Relaxed crystal structures

Ge5Te6 (C2/m), relaxed in r2SCAN:
{"group": "C2/m", "cell": {"a": 7.153, "b": 12.57, "c": 7.156, "beta": 109.64}, "sites": [["Ge", "2c", 0, 0, 0.5], ["Ge", "4h", 0, 0.3157, 0.5], ["Ge", "4g", 0, 0.1564, 0], ["Te", "4i", 0.2487, 0, 0.2506], ["Te", "8j", 0.2474, 0.3342, 0.2475]]}

Y5AuTe4 (I4/m), relaxed in r2SCAN:
{"group": "I4/m", "cell": {"a": 9.718, "c": 6.144}, "sites": [["Y", "2a", 0, 0, 0], ["Y", "8h", 0.2245, 0.4043, 0], ["Au", "2b", 0, 0, 0.5], ["Te", "8h", 0.0903, 0.6934, 0]]}
